Relaxed point defects in BaTiLi2Se4 (I-42m)

Each is one defect in a periodic cell, named by the atoms that it adds and removes. Nearby atoms may have rearranged, and its site needn't be the most stable one. Unless it was free, the lattice is the bulk crystal's, which may come from another functional.

Se in place of one Ba atom (Ba5Li12Se25Ti6, charge -2), loosely relaxed in r2SCAN+rVV10:
48
Lattice="-7.0111 0 8.4173 -7.0111 0 -8.4173 -3.5055 -10.5166 -4.2087" pbc="T T T"
Se -9.133 -9.095 -9.463
Ba -7.007 -6.95 -8.395
Se -11.954 -9.22 -6.977
Se -9.195 -4.911 -7.045
Li -7.077 -3.48 -6.352
Li -10.578 -7.054 -6.342
Li -6.93 -10.47 -6.24
Se -8.418 -8.396 -5.568
Se -12.744 -5.782 -5.604
Se -5.656 -5.65 -5.545
Se -8.464 -1.49 -5.45
Ti -14.216 -7.213 -4.193
Ti -7.019 -7.061 -4.165
Ba -10.623 -3.641 -4.226
Ti -7.089 -0.099 -4.128
Se -16.046 -9.047 -3.762
Se -5.659 -8.454 -2.839
Se -12.601 -8.336 -2.816
Se -15.338 -5.566 -2.848
Se -8.418 -5.645 -2.81
Se -5.643 -1.399 -2.744
Li -14.167 -10.434 -2.357
Li -3.41 -7.156 -2.438
Li -7.048 -3.511 -2.134
Li -10.668 -0.147 -2.149
Li -10.498 -7.039 -2.01
Li -14.017 -3.408 -1.948
Se -4.852 -4.926 -1.489
Se -9.107 -9.192 -1.444
Se -11.908 -4.888 -1.355
Se -9.197 -2.153 -1.354
Se -2.138 -2.102 -1.352
Ba -6.922 -6.988 -0.103
Ti -3.515 -3.53 -0.076
Ba -7.038 -0.016 -0.001
Ti -10.566 -3.507 0.067
Se -11.941 -9.132 1.232
Se -4.934 -2.21 1.328
Se -9.161 -4.935 1.376
Se -11.964 -2.178 1.421
Li -3.457 -0.099 2.02
Li -10.603 -7.083 2.071
Li -7.039 -3.573 2.156
Se -8.418 -8.432 2.35
Se -8.451 -1.369 2.72
Ti -7.049 -0.026 4.128
Ba -10.517 -3.478 4.199
Se -5.696 -1.48 5.425

Se in place of one Ba atom (Ba5Li12Se25Ti6, charge -4), relaxed in r2SCAN+rVV10:
48
Lattice="-7.0111 0 8.4173 -7.0111 0 -8.4173 -3.5055 -10.5166 -4.2087" pbc="T T T"
Li -10.16 -8.337 -11.078
Se -8.661 -9.493 -9.404
Ba -7.166 -6.839 -8.554
Se -11.645 -8.978 -7.114
Se -9.199 -4.82 -6.994
Li -10.489 -6.892 -6.228
Li -7.111 -3.772 -5.933
Se -12.689 -5.459 -5.696
Se -8.273 -8.335 -5.626
Se -5.491 -5.773 -5.515
Li -5.775 -9.883 -5.441
Se -8.263 -1.625 -5.182
Se -17.18 -10.188 -4.353
Ti -14.062 -6.967 -4.439
Ba -10.555 -10.386 -4.268
Ti -7 -7.004 -4.156
Ba -10.668 -3.432 -4.184
Ti -6.847 -0.094 -4.016
Se -12.682 -8.215 -2.988
Se -8.455 -5.542 -2.867
Se -5.767 -8.506 -2.813
Se -5.7 -1.476 -2.492
Li -7.315 -3.376 -1.962
Li -10.571 -7.007 -1.914
Li -11.788 -0.288 -1.827
Se -9.174 -9.136 -1.532
Se -11.962 -4.843 -1.443
Se -4.942 -4.785 -1.411
Se -9.595 -1.813 -1.352
Se -2.236 -2.022 -1.235
Li -13.721 -2.113 -0.774
Ti -10.712 -10.476 -0.321
Ba -6.905 -6.984 -0.168
Ti -10.608 -3.526 0.008
Ti -3.639 -3.444 0.038
Se -11.914 -8.861 0.908
Li -1.647 -0.597 1.077
Li -11.379 -0.067 1.14
Se -8.998 -4.762 1.226
Se -4.912 -2.017 1.414
Se -12.147 -2.498 1.47
Li -7.036 -3.239 2.204
Se -7.981 -8.368 2.358
Se -8.699 -1.179 2.484
Li -10.438 -7.865 2.778
Ba -10.455 -3.402 4.273
Se -6.175 -1.724 5.119
Se -8.807 -6.061 5.347

Se in place of one Ba atom (Ba5Li12Se25Ti6, charge +1, atomic moments summing to 0.7 μB), loosely relaxed in r2SCAN+rVV10:
48
Lattice="-7.0111 0 8.4173 -7.0111 0 -8.4173 -3.5055 -10.5166 -4.2087" pbc="T T T"
Se -9.211 -9.137 -9.784
Se -9.171 -4.887 -7.072
Se -12.089 -9.21 -7.01
Li -7.001 -3.452 -6.505
Li -10.542 -7.027 -6.337
Li -6.791 -10.415 -6.164
Se -8.408 -8.398 -5.748
Se -8.349 -1.347 -5.748
Se -12.737 -5.758 -5.604
Se -5.653 -5.57 -5.58
Ti -7.066 -7.012 -4.318
Ba -10.535 -3.51 -4.301
Ti -7.201 -0.092 -4.152
Ti -14.044 -7.028 -4.087
Se -16.917 -9.864 -3.489
Se -5.677 -8.398 -2.938
Se -8.437 -5.668 -2.914
Se -5.659 -1.341 -2.896
Se -12.687 -8.416 -2.752
Se -15.389 -5.63 -2.754
Li -3.639 -6.893 -2.262
Li -7.004 -3.556 -2.256
Li -10.52 -7.009 -2.047
Li -13.954 -3.284 -1.998
Li -10.604 -0.22 -1.887
Se -9.111 -9.136 -1.493
Se -4.917 -4.86 -1.451
Se -11.887 -4.833 -1.445
Se -9.063 -2.23 -1.379
Se -2.106 -2.084 -1.393
Ba -7.007 -7.01 -0.135
Ti -3.484 -3.489 -0.084
Ba -13.948 -6.897 0.011
Ti -10.468 -3.576 0.001
Ba -6.985 -0.006 -0.032
Se -11.869 -9.095 1.207
Se -4.889 -2.169 1.316
Se -9.173 -5.058 1.395
Se -11.824 -2.143 1.355
Li -7.025 -3.576 1.997
Li -3.513 -0.037 1.971
Li -10.677 -7.078 2.177
Li -10.391 -0.124 2.161
Se -8.31 -1.446 2.75
Se -8.665 -8.646 3.266
Ti -6.969 -0.005 4.128
Ba -10.47 -3.469 4.21
Se -5.562 -1.349 5.468

Se in place of one Ba atom (Ba5Li12Se25Ti6, charge -1, atomic moments summing to 0.6 μB), relaxed in r2SCAN+rVV10:
48
Lattice="-7.0111 0 8.4173 -7.0111 0 -8.4173 -3.5055 -10.5166 -4.2087" pbc="T T T"
Se -9.17 -9.072 -9.47
Ba -7.003 -6.933 -8.394
Se -9.195 -4.904 -7.057
Se -11.99 -9.219 -6.957
Li -10.552 -7.058 -6.355
Li -7.078 -3.426 -6.409
Li -6.901 -10.457 -6.212
Se -8.418 -8.406 -5.584
Se -12.748 -5.794 -5.607
Se -5.702 -5.589 -5.563
Se -8.482 -1.472 -5.458
Ti -14.202 -7.188 -4.195
Ti -7.026 -7.046 -4.195
Ba -10.614 -3.646 -4.244
Ti -7.123 -0.1 -4.129
Se -16.094 -9.005 -3.756
Se -5.591 -8.425 -2.904
Se -12.664 -8.393 -2.811
Se -8.432 -5.675 -2.821
Se -15.369 -5.582 -2.845
Se -5.653 -1.384 -2.773
Li -14.105 -10.501 -2.15
Li -3.498 -7.011 -2.242
Li -7.032 -3.541 -2.188
Li -10.537 -0.259 -2.228
Li -10.509 -7.07 -2.024
Li -14.013 -3.36 -1.946
Se -9.093 -9.198 -1.462
Se -4.88 -4.9 -1.471
Se -11.918 -4.892 -1.375
Se -9.141 -2.228 -1.353
Se -2.14 -2.104 -1.366
Ba -6.945 -7.002 -0.128
Ti -3.517 -3.513 -0.065
Ba -7.037 -0.041 0.013
Ti -10.556 -3.541 0.053
Se -11.926 -9.119 1.209
Se -4.929 -2.203 1.339
Se -9.197 -4.994 1.404
Se -11.923 -2.118 1.371
Li -3.43 -0.086 1.949
Li -10.72 -7.055 2.111
Li -7.027 -3.596 2.119
Se -8.428 -8.477 2.398
Se -8.405 -1.414 2.761
Ti -7.013 -0.029 4.132
Ba -10.525 -3.475 4.197
Se -5.642 -1.448 5.453

Se in place of one Ba atom (Ba5Li12Se25Ti6, charge -3, atomic moments summing to 0.7 μB), relaxed in r2SCAN+rVV10:
48
Lattice="-7.0111 0 8.4173 -7.0111 0 -8.4173 -3.5055 -10.5166 -4.2087" pbc="T T T"
Se -9.121 -9.14 -9.277
Ba -7.074 -6.879 -8.429
Se -9.238 -4.875 -6.992
Se -12.063 -9.23 -6.854
Li -10.591 -7.074 -6.415
Li -7.087 -10.468 -6.263
Li -7.179 -3.594 -6.128
Se -12.683 -5.594 -5.637
Se -5.675 -5.642 -5.56
Se -8.464 -8.346 -5.512
Se -8.362 -1.434 -5.462
Ti -14.156 -6.93 -4.291
Ba -10.556 -3.48 -4.224
Ba -10.591 -10.498 -4.137
Ti -7.008 -7.045 -4.143
Ba -3.499 -3.532 -4.108
Ti -7.102 -0.071 -3.994
Li -2.941 -8.171 -3.106
Se -12.843 -8.365 -2.898
Se -5.579 -8.413 -2.861
Se -8.399 -5.603 -2.802
Se -5.693 -1.445 -2.624
Li -14.401 -10.465 -2.346
Li -10.691 -6.927 -2.225
Li -7.108 -3.501 -1.904
Li -10.948 -0.084 -1.801
Se -9.383 -8.958 -1.452
Se -12.011 -4.814 -1.464
Se -4.942 -4.851 -1.33
Se -9.292 -2.109 -1.293
Se -2.119 -2.047 -1.263
Li -13.487 -2.274 -1.099
Ti -10.711 -10.409 -0.13
Ba -6.99 -7.127 -0.071
Ti -10.585 -3.621 0.045
Ti -3.593 -3.454 0.029
Se -12.742 -0.049 0.066
Li -1.279 -0.296 0.62
Se -12.063 -9.108 1.334
Se -9.11 -4.937 1.377
Se -4.948 -2.094 1.398
Se -12.062 -2.434 1.48
Li -10.686 -7.017 1.954
Li -7.036 -3.406 2.203
Se -8.575 -8.209 2.704
Se -8.63 -1.299 2.727
Se -5.685 -1.353 5.118
Se -8.593 -5.796 5.607

Se in place of one Ti atom (Ba6Li12Se25Ti5, charge +2), loosely relaxed in r2SCAN+rVV10:
48
Lattice="-7.0111 0 8.4173 -7.0111 0 -8.4173 -3.5055 -10.5166 -4.2087" pbc="T T T"
Se -9.166 -9.108 -9.787
Se -10.519 -10.498 -8.431
Ba -6.972 -6.959 -8.35
Se -11.882 -9.126 -7.082
Se -9.06 -4.72 -7.032
Li -6.968 -10.407 -6.373
Li -10.385 -6.913 -6.313
Li -6.876 -3.553 -6.267
Se -8.405 -8.404 -5.618
Se -12.594 -5.755 -5.619
Se -8.372 -1.375 -5.557
Se -5.595 -5.677 -5.549
Ti -14.016 -7.081 -4.211
Ti -7.011 -7.052 -4.208
Ba -10.591 -3.559 -4.165
Se -8.42 -5.665 -2.876
Se -5.623 -1.363 -2.891
Se -12.725 -8.455 -2.757
Se -5.62 -8.402 -2.791
Se -15.453 -5.769 -2.802
Li -7.115 -3.544 -2.176
Li -7.05 -10.411 -2.071
Li -10.556 -7.019 -2.082
Li -3.649 -6.907 -2.113
Li -14.067 -3.546 -2.072
Li -10.562 -0.115 -2.148
Se -2.224 -2.066 -1.479
Se -9.167 -9.124 -1.378
Se -11.904 -4.878 -1.363
Se -4.961 -4.742 -1.369
Se -9.121 -2.117 -1.41
Ba -7.067 -6.959 -0.063
Ti -10.514 -3.483 -0.009
Ti -3.507 -3.424 -0.004
Ba -7.008 -0.002 0.062
Se -11.867 -9.115 1.361
Se -9.131 -4.871 1.361
Se -11.902 -2.108 1.388
Se -4.796 -2.057 1.458
Li -10.468 -7.02 2.066
Li -6.957 -3.545 2.062
Li -10.466 -0.105 2.125
Se -8.292 -8.465 2.757
Se -8.349 -1.429 2.815
Ba -10.527 -10.515 4.122
Ba -10.446 -3.567 4.162
Ti -7.012 -0.02 4.204
Se -5.678 -1.426 5.601

Se in place of one Ti atom (Ba6Li12Se25Ti5, charge -2), loosely relaxed in r2SCAN+rVV10:
48
Lattice="-7.0111 0 8.4173 -7.0111 0 -8.4173 -3.5055 -10.5166 -4.2087" pbc="T T T"
Se -9.145 -9.148 -9.887
Ba -7.141 -6.922 -8.495
Se -9.269 -4.75 -7.186
Li -7.123 -3.44 -6.529
Se -12.289 -8.711 -6.303
Li -10.633 -6.797 -6.284
Li -14.123 -10.425 -6.234
Se -8.436 -8.336 -5.696
Se -5.717 -5.572 -5.663
Se -8.375 -1.318 -5.647
Se -12.693 -5.355 -5.458
Ti -13.756 -7.309 -4.497
Ti -7.052 -7.01 -4.286
Se -6.586 -0.393 -4.336
Ba -10.514 -10.476 -4.238
Ba -3.523 -3.554 -4.167
Ba -10.429 -3.451 -4.244
Se -15.345 -5.871 -3.078
Se -5.673 -8.414 -2.92
Se -8.41 -5.655 -2.86
Se -12.631 -8.403 -2.669
Li -13.973 -3.718 -2.441
Li -3.473 -7.078 -2.23
Li -14.042 -10.505 -2.094
Li -10.527 -6.992 -2.116
Li -7.006 -10.428 -2.015
Li -6.939 -3.64 -1.952
Se -5.232 -1.791 -2.05
Li -3.403 -0.082 -1.952
Se -9.11 -2.098 -1.459
Se -9.163 -9.1 -1.376
Se -11.874 -4.878 -1.411
Se -1.856 -2.28 -1.41
Se -4.841 -5.132 -1.333
Ti -3.688 -3.303 -0.204
Ti -10.485 -3.472 -0.071
Ti -10.537 -10.496 -0.001
Ba -7.038 -7.042 0.053
Se -11.965 -9.125 1.339
Se -9.121 -4.84 1.33
Se -11.863 -2.121 1.316
Se -4.802 -2.004 1.507
Li -10.613 -6.952 2.073
Li -7 -3.392 2.108
Se -8.642 -8.374 2.801
Se -8.414 -1.38 2.846
Se -5.629 -1.381 5.529
Ba -7.012 -0.021 8.388

Se in place of one Ti atom (Ba6Li12Se25Ti5, charge +1, atomic moments summing to 0.7 μB), loosely relaxed in r2SCAN+rVV10:
48
Lattice="-7.0111 0 8.4173 -7.0111 0 -8.4173 -3.5055 -10.5166 -4.2087" pbc="T T T"
Se -9.104 -9.082 -9.838
Se -10.52 -10.504 -8.431
Ba -6.982 -6.97 -8.383
Se -11.928 -9.091 -7.028
Se -9.096 -4.799 -7.031
Li -6.989 -10.463 -6.357
Li -10.447 -6.96 -6.331
Li -6.936 -3.53 -6.278
Se -8.394 -8.398 -5.611
Se -12.619 -5.701 -5.614
Se -5.611 -5.66 -5.567
Se -8.422 -1.413 -5.608
Ti -14.019 -7.048 -4.213
Ti -7.009 -7.038 -4.209
Ba -10.576 -3.545 -4.18
Se -8.408 -5.651 -2.863
Se -12.686 -8.423 -2.791
Se -5.628 -8.396 -2.798
Se -15.416 -5.691 -2.82
Se -5.593 -1.421 -2.821
Li -7.067 -3.534 -2.155
Li -7.038 -10.46 -2.084
Li -10.541 -7.014 -2.101
Li -3.575 -6.951 -2.112
Li -14.046 -3.526 -2.082
Li -10.543 -0.06 -2.136
Se -9.158 -9.131 -1.387
Se -11.895 -4.88 -1.369
Se -4.918 -4.814 -1.375
Se -9.13 -2.124 -1.409
Se -2.175 -2.097 -1.43
Ba -7.054 -6.973 -0.044
Ti -10.514 -3.486 -0.006
Ti -3.504 -3.466 0
Ba -7.014 -0.006 0.032
Se -11.881 -9.127 1.369
Se -9.134 -4.874 1.365
Se -11.898 -2.115 1.387
Se -4.836 -2.095 1.426
Li -10.489 -7.015 2.076
Li -6.981 -3.531 2.078
Li -10.488 -0.056 2.121
Se -8.341 -8.426 2.783
Se -8.366 -1.406 2.817
Ba -10.517 -10.514 4.162
Ba -10.461 -3.547 4.17
Ti -7.012 -0.012 4.202
Se -5.659 -1.4 5.598

Se in place of one Ti atom (Ba6Li12Se25Ti5, charge -1, atomic moments summing to 0.6 μB), loosely relaxed in r2SCAN+rVV10:
48
Lattice="-7.0111 0 8.4173 -7.0111 0 -8.4173 -3.5055 -10.5166 -4.2087" pbc="T T T"
Se -9.097 -9.096 -9.892
Ba -7.056 -6.963 -8.468
Se -9.134 -4.847 -7.018
Se -12.295 -8.723 -6.305
Li -6.993 -3.491 -6.343
Li -14.139 -10.425 -6.204
Li -10.603 -6.872 -6.176
Se -8.45 -1.414 -5.689
Se -8.399 -8.386 -5.638
Se -5.65 -5.64 -5.613
Se -12.669 -5.377 -5.501
Ti -13.75 -7.304 -4.475
Se -6.876 -0.127 -4.303
Ba -10.545 -10.462 -4.225
Ti -7.025 -7.035 -4.234
Ba -10.498 -3.444 -4.186
Se -15.28 -5.847 -3.029
Se -8.391 -5.632 -2.859
Se -5.644 -8.393 -2.826
Se -12.607 -8.413 -2.661
Se -5.505 -1.519 -2.742
Li -14.012 -3.675 -2.359
Li -3.448 -7.013 -2.249
Li -7.029 -10.468 -2.095
Li -10.504 -6.984 -2.081
Li -6.987 -3.539 -2.087
Li -3.499 -0.059 -2.088
Se -9.131 -9.122 -1.362
Se -11.882 -4.864 -1.377
Se -4.842 -4.938 -1.385
Se -2.061 -2.236 -1.446
Se -9.127 -2.092 -1.42
Ti -10.52 -10.513 0.001
Ba -6.991 -7.017 0.04
Ti -10.503 -3.463 -0.027
Ti -3.484 -3.513 -0.032
Ba -0.039 -0.047 -0.012
Se -11.965 -9.168 1.344
Se -9.127 -4.87 1.317
Se -4.822 -2.063 1.316
Se -11.867 -2.117 1.407
Li -10.592 -7.007 2.035
Li -6.994 -3.433 2.039
Li -10.491 -0.009 2.161
Se -8.633 -8.378 2.845
Se -8.361 -1.406 2.829
Ba -10.427 -3.622 4.189
Se -5.662 -1.395 5.589

Li in place of one Se atom (Ba6Li13Se23Ti6, charge +1), loosely relaxed in r2SCAN+rVV10:
48
Lattice="-7.0111 0 8.4173 -7.0111 0 -8.4173 -3.5055 -10.5166 -4.2087" pbc="T T T"
Ti -10.48 -10.411 -8.565
Ba -6.973 -6.962 -8.275
Se -11.829 -9.02 -7.138
Se -9.149 -4.851 -7.047
Li -6.988 -10.506 -6.378
Li -13.963 -10.491 -6.294
Li -10.455 -6.969 -6.301
Li -6.998 -3.495 -6.268
Se -8.366 -1.354 -5.655
Se -8.345 -8.395 -5.553
Se -12.634 -5.615 -5.526
Se -5.644 -5.631 -5.534
Ba -10.514 -10.495 -4.261
Ti -13.993 -6.993 -4.157
Ba -3.509 -3.573 -4.208
Ba -10.472 -3.458 -4.224
Ti -6.995 -7.025 -4.144
Se -5.551 -1.264 -3.015
Se -5.544 -8.384 -2.786
Se -8.412 -5.641 -2.815
Se -12.882 -8.529 -2.674
Se -15.547 -5.9 -2.681
Li -15.585 -8.56 -2.553
Li -14.027 -3.565 -2.209
Li -7.047 -3.418 -2.24
Li -6.991 -10.459 -2.071
Li -10.577 -6.997 -2.08
Li -3.795 -6.832 -1.825
Se -2.155 -2.218 -1.522
Se -9.169 -9.113 -1.44
Se -11.926 -4.866 -1.399
Se -9.123 -2.116 -1.369
Se -5.052 -4.761 -1.311
Ba -0.155 -0.172 -0.103
Ba -7.085 -7.022 0.025
Ti -10.525 -3.5 -0.002
Ti -3.519 -3.474 -0.01
Se -11.857 -9.162 1.353
Se -9.185 -4.917 1.395
Se -11.9 -2.097 1.378
Se -4.83 -2.048 1.365
Li -6.944 -3.548 1.947
Li -10.534 -7.044 2.22
Li -10.344 -0.307 2.291
Se -8.264 -1.518 2.848
Se -8.416 -8.453 3.036
Ti -6.963 -0.021 4.177
Se -5.575 -1.344 5.59

Li in place of one Se atom (Ba6Li13Se23Ti6, charge +3), loosely relaxed in r2SCAN+rVV10:
48
Lattice="-7.0111 0 8.4173 -7.0111 0 -8.4173 -3.5055 -10.5166 -4.2087" pbc="T T T"
Se -8.773 -9.724 -9.073
Ti -11.128 -9.868 -8.991
Ba -6.933 -7.033 -8.222
Se -9.104 -4.902 -7.024
Se -11.907 -9.177 -6.89
Li -6.786 -10.401 -6.476
Li -10.441 -7.029 -6.241
Li -6.958 -3.714 -6.157
Se -8.257 -8.566 -5.451
Se -12.655 -5.683 -5.512
Se -8.271 -1.531 -5.288
Se -5.523 -5.858 -5.172
Ti -13.967 -7.024 -4.064
Ba -10.507 -3.656 -4.141
Ti -6.943 -7.316 -3.936
Li -4.127 -6.289 -2.797
Se -8.425 -5.901 -2.776
Se -12.633 -1.526 -2.814
Se -12.676 -8.437 -2.653
Se -15.579 -5.815 -2.678
Li -16.15 -8.271 -2.642
Se -5.198 -8.545 -2.461
Li -14.095 -3.658 -2.13
Li -10.561 -0.114 -2.054
Li -10.55 -7.14 -1.856
Li -7.376 -3.789 -1.895
Se -2.318 -2.152 -1.511
Se -8.985 -9.225 -1.324
Se -11.911 -4.956 -1.344
Se -5.139 -4.638 -1.315
Se -9.128 -2.151 -1.312
Ba -14.085 -0.422 -0.079
Ti -10.521 -3.587 0.028
Ti -3.534 -3.515 0.047
Ba -6.993 -0.035 0.112
Ba -7.035 -7.026 0.188
Se -11.704 -9.136 1.428
Se -11.94 -2.287 1.433
Se -9.168 -4.95 1.459
Se -4.832 -2.164 1.48
Li -10.424 -0.193 2.01
Li -6.988 -3.548 2.102
Li -10.387 -7.103 2.26
Li -3.488 -0.243 2.353
Se -8.318 -1.407 2.851
Se -8.401 -8.561 3.206
Ba -10.511 -3.385 4.168
Ti -6.908 -0.064 4.236

Li in place of one Se atom (Ba6Li13Se23Ti6, charge +2, atomic moments summing to 0.8 μB), loosely relaxed in r2SCAN+rVV10:
48
Lattice="-7.0111 0 8.4173 -7.0111 0 -8.4173 -3.5055 -10.5166 -4.2087" pbc="T T T"
Se -8.737 -9.747 -9.062
Ti -11.121 -9.878 -9.006
Ba -7.095 -0.398 -8.495
Ba -6.916 -7.04 -8.161
Se -9.12 -4.903 -7.034
Se -11.911 -9.161 -6.9
Li -6.831 -10.402 -6.562
Li -10.423 -7.059 -6.206
Li -6.92 -3.781 -6.111
Se -8.289 -8.638 -5.471
Se -12.668 -5.675 -5.508
Se -8.261 -1.549 -5.338
Se -5.472 -5.849 -5.157
Ba -10.483 -3.647 -4.13
Ti -13.968 -7.021 -4.048
Ti -6.998 -7.35 -3.898
Li -4.171 -6.321 -2.898
Se -12.64 -1.528 -2.8
Se -15.575 -5.817 -2.666
Se -8.471 -5.84 -2.734
Se -12.65 -8.412 -2.646
Li -16.143 -8.275 -2.593
Se -5.193 -8.567 -2.434
Li -14.108 -3.66 -2.117
Li -10.561 -0.083 -2.069
Li -10.523 -7.111 -1.852
Li -7.392 -3.799 -1.844
Se -2.327 -2.142 -1.525
Se -8.984 -9.239 -1.312
Se -11.937 -4.949 -1.339
Se -5.121 -4.65 -1.341
Se -9.135 -2.122 -1.313
Ti -10.516 -3.591 0.009
Ti -3.54 -3.516 0.027
Ba -7.019 -7.03 0.145
Ba -6.992 -0.014 0.107
Se -11.694 -9.144 1.441
Se -9.143 -4.933 1.441
Se -11.926 -2.287 1.416
Se -4.831 -2.159 1.468
Li -10.429 -0.175 2.006
Li -6.983 -3.539 2.112
Li -10.403 -7.067 2.297
Li -3.444 -0.203 2.278
Se -8.321 -1.406 2.85
Se -8.405 -8.556 3.231
Ba -10.529 -3.418 4.164
Ti -6.911 -0.066 4.244

Li in place of one Ba atom (Ba5Li13Se24Ti6, charge -1), loosely relaxed in r2SCAN+rVV10:
48
Lattice="-7.0111 0 8.4173 -7.0111 0 -8.4173 -3.5055 -10.5166 -4.2087" pbc="T T T"
Se -9.135 -9.099 -9.677
Ba -7.004 -6.989 -8.403
Se -11.917 -9.157 -6.973
Se -9.145 -4.866 -7.031
Li -10.51 -7.033 -6.372
Li -7.037 -3.405 -6.392
Li -6.972 -10.484 -6.256
Se -8.374 -8.367 -5.563
Se -12.666 -5.669 -5.615
Se -5.656 -5.6 -5.567
Se -8.409 -1.422 -5.45
Ba -10.526 -10.513 -4.203
Ti -14.061 -7.045 -4.226
Ti -6.982 -7.015 -4.164
Ba -10.535 -3.538 -4.194
Ti -7.013 -0.002 -4.167
Se -5.566 -8.424 -2.888
Se -12.656 -8.375 -2.828
Se -15.385 -5.61 -2.848
Se -8.385 -5.639 -2.783
Se -5.61 -1.355 -2.754
Li -14.154 -10.466 -2.219
Li -3.463 -7.09 -2.21
Li -10.522 -7.011 -2.086
Li -6.999 -3.496 -2.124
Li -10.548 -0.032 -2.053
Li -14.019 -3.469 -2.014
Se -9.1 -9.164 -1.458
Se -11.902 -4.877 -1.367
Se -4.84 -4.896 -1.387
Se -9.149 -2.147 -1.354
Se -2.05 -2.043 -1.31
Ba -7.009 -7.047 -0.01
Ti -10.539 -3.498 0.043
Ti -3.471 -3.478 -0.029
Se -11.858 -9.132 1.313
Se -11.942 -2.085 1.329
Se -9.159 -4.91 1.412
Se -4.882 -2.148 1.366
Li -3.37 -0.05 1.979
Li -7.024 -3.52 2.089
Li -10.537 -7.034 2.233
Se -8.419 -1.36 2.756
Se -8.466 -8.481 2.907
Li -10.501 -10.502 3.119
Ti -7.009 0.001 4.108
Ba -10.512 -3.459 4.211
Se -5.663 -1.374 5.525

Ba in place of one Se atom (Ba7Li12Se23Ti6, charge +4), loosely relaxed in r2SCAN+rVV10:
48
Lattice="-7.0111 0 8.4173 -7.0111 0 -8.4173 -3.5055 -10.5166 -4.2087" pbc="T T T"
Ba -9.485 -9.102 -9.574
Se -11.782 -9.057 -7.073
Se -9.053 -4.814 -6.999
Li -6.903 -10.496 -6.34
Li -14.197 -10.385 -6.321
Li -10.473 -6.819 -6.137
Li -6.972 -3.52 -6.06
Se -8.273 -8.331 -5.781
Se -8.318 -1.303 -5.512
Se -12.787 -5.674 -5.382
Se -5.465 -5.655 -5.264
Ba -10.561 -3.565 -4.326
Ba -10.269 -10.338 -4.118
Ti -6.992 -7.129 -4.138
Ti -14.136 -7.091 -3.989
Ti -7.875 -0.826 -3.264
Li -4.146 -6.392 -3.013
Se -5.585 -1.205 -3.017
Se -8.411 -5.703 -2.879
Se -5.495 -8.482 -2.75
Se -12.865 -8.509 -2.524
Se -15.656 -5.95 -2.519
Li -14.069 -3.61 -2.386
Li -6.938 -3.679 -2.194
Li -10.567 -6.996 -2.045
Li -7.004 -10.48 -1.916
Se -2.16 -2.246 -1.619
Se -11.855 -4.729 -1.498
Se -9.082 -9.044 -1.381
Se -9.025 -2.005 -1.438
Se -4.983 -4.825 -1.246
Ti -10.453 -10.512 -0.096
Ti -3.433 -3.509 -0.036
Ti -10.558 -3.407 -0.049
Ba -7.034 -6.97 0.097
Ba -13.684 -6.661 0.205
Se -11.859 -9.153 1.281
Se -9.248 -4.839 1.279
Se -4.695 -2.037 1.325
Se -11.918 -1.984 1.372
Li -9.986 -0.392 1.477
Li -6.806 -3.54 1.88
Li -10.463 -7.103 2.152
Se -8.14 -1.489 2.676
Se -8.488 -8.472 3.063
Ba -10.371 -3.374 4.102
Se -5.572 -1.374 5.485
Ba -7.2 -0.231 8.138

Ba in place of one Se atom (Ba7Li12Se23Ti6, charge +3, atomic moments summing to 0.8 μB), loosely relaxed in r2SCAN+rVV10:
48
Lattice="-7.0111 0 8.4173 -7.0111 0 -8.4173 -3.5055 -10.5166 -4.2087" pbc="T T T"
Ba -9.544 -9.145 -9.486
Se -11.811 -9.048 -7.042
Se -9.063 -4.826 -6.995
Li -6.9 -10.515 -6.332
Li -14.13 -10.368 -6.313
Li -10.506 -6.848 -6.162
Li -6.949 -3.478 -6.082
Se -8.271 -8.334 -5.79
Se -8.337 -1.296 -5.546
Se -12.777 -5.658 -5.368
Se -5.466 -5.665 -5.288
Ba -10.543 -3.545 -4.301
Ba -10.295 -10.34 -4.156
Ti -6.99 -7.125 -4.152
Ti -14.13 -7.099 -4.001
Ti -7.871 -0.882 -3.264
Li -4.138 -6.412 -3.038
Se -5.566 -1.237 -2.992
Se -8.392 -5.695 -2.875
Se -5.506 -8.492 -2.772
Se -12.855 -8.511 -2.54
Se -15.659 -5.976 -2.524
Li -14.04 -3.619 -2.402
Li -6.967 -3.654 -2.11
Li -10.571 -6.951 -2.049
Li -7.02 -10.498 -1.93
Se -2.129 -2.256 -1.601
Se -11.877 -4.726 -1.509
Se -9.09 -9.028 -1.401
Se -9.062 -1.969 -1.405
Se -4.968 -4.845 -1.257
Ti -10.451 -10.49 -0.091
Ti -3.433 -3.513 -0.038
Ti -10.536 -3.408 -0.03
Ba -7.019 -6.986 0.111
Ba -13.669 -6.653 0.184
Se -11.858 -9.14 1.293
Se -9.188 -4.849 1.307
Se -4.726 -2.058 1.316
Se -11.943 -1.963 1.426
Li -10.024 -0.408 1.42
Li -6.849 -3.543 1.906
Li -10.436 -7.067 2.118
Se -8.152 -1.455 2.684
Se -8.482 -8.462 3.032
Ba -10.384 -3.365 4.099
Se -5.553 -1.347 5.468
Ba -7.164 -0.258 8.129
